Relaxed structures from a DFT study of a free-standing 0.64 nm thick (100) film of TiN (Fm-3m); 3 atomic layers, with 5.6 O atoms/nm² adsorbed in an ordered layer on the top face

They can include metastable forms, forms that only their symmetry keeps from distorting, and reference structures, such as a clean host or a free molecule. Many lattices were held, and may come from another functional.

A film (6 N, 1 O and 6 Ti atoms), relaxed in PBEsol:
13
Lattice="2.9943 2.9943 0 -2.9943 2.9943 0 0 0 19.2" pbc="T T F"
N -1.501 4.453 7.447
N 1.494 4.451 7.437
Ti 0 2.957 7.625
Ti -0.007 5.951 7.626
N -0.004 2.956 9.603
Ti -1.501 4.453 9.598
Ti 1.494 4.468 9.595
N -0.002 5.95 9.603
Ti 0.036 2.9 11.61
Ti -0.043 5.894 11.61
N 1.494 4.48 11.707
N -1.5 4.262 11.803
O 1.494 2.224 12.915

A film (6 N, 1 O and 6 Ti atoms), relaxed in PBEsol:
13
Lattice="2.9943 2.9943 0 -2.9943 2.9943 0 0 0 19.2" pbc="T T F"
N -1.501 4.377 7.345
N 1.494 4.377 7.345
Ti -0.003 2.879 7.432
Ti -0.003 5.874 7.513
N -0.003 2.88 9.372
Ti -1.501 4.377 9.52
Ti 1.494 4.377 9.519
N -0.003 5.874 9.493
Ti -0.003 5.874 11.481
N -1.5 4.377 11.577
N 1.494 4.377 11.577
Ti -0.003 2.88 12.114
O -0.003 2.88 13.743

A film (6 N, 1 O and 6 Ti atoms), relaxed in r2SCAN:
13
Lattice="2.9943 2.9943 0 -2.9943 2.9943 0 0 0 19.2" pbc="T T F"
N -1.462 1.572 7.33
N 1.532 1.572 7.33
Ti 0.035 0.075 7.417
Ti 0.035 3.07 7.516
N 0.035 0.075 9.37
Ti -1.462 1.572 9.544
Ti 1.532 1.572 9.544
N 0.035 3.07 9.509
Ti 0.035 3.07 11.509
N -1.462 1.572 11.62
N 1.532 1.572 11.62
Ti 0.035 0.075 12.206
O 0.035 0.075 13.834
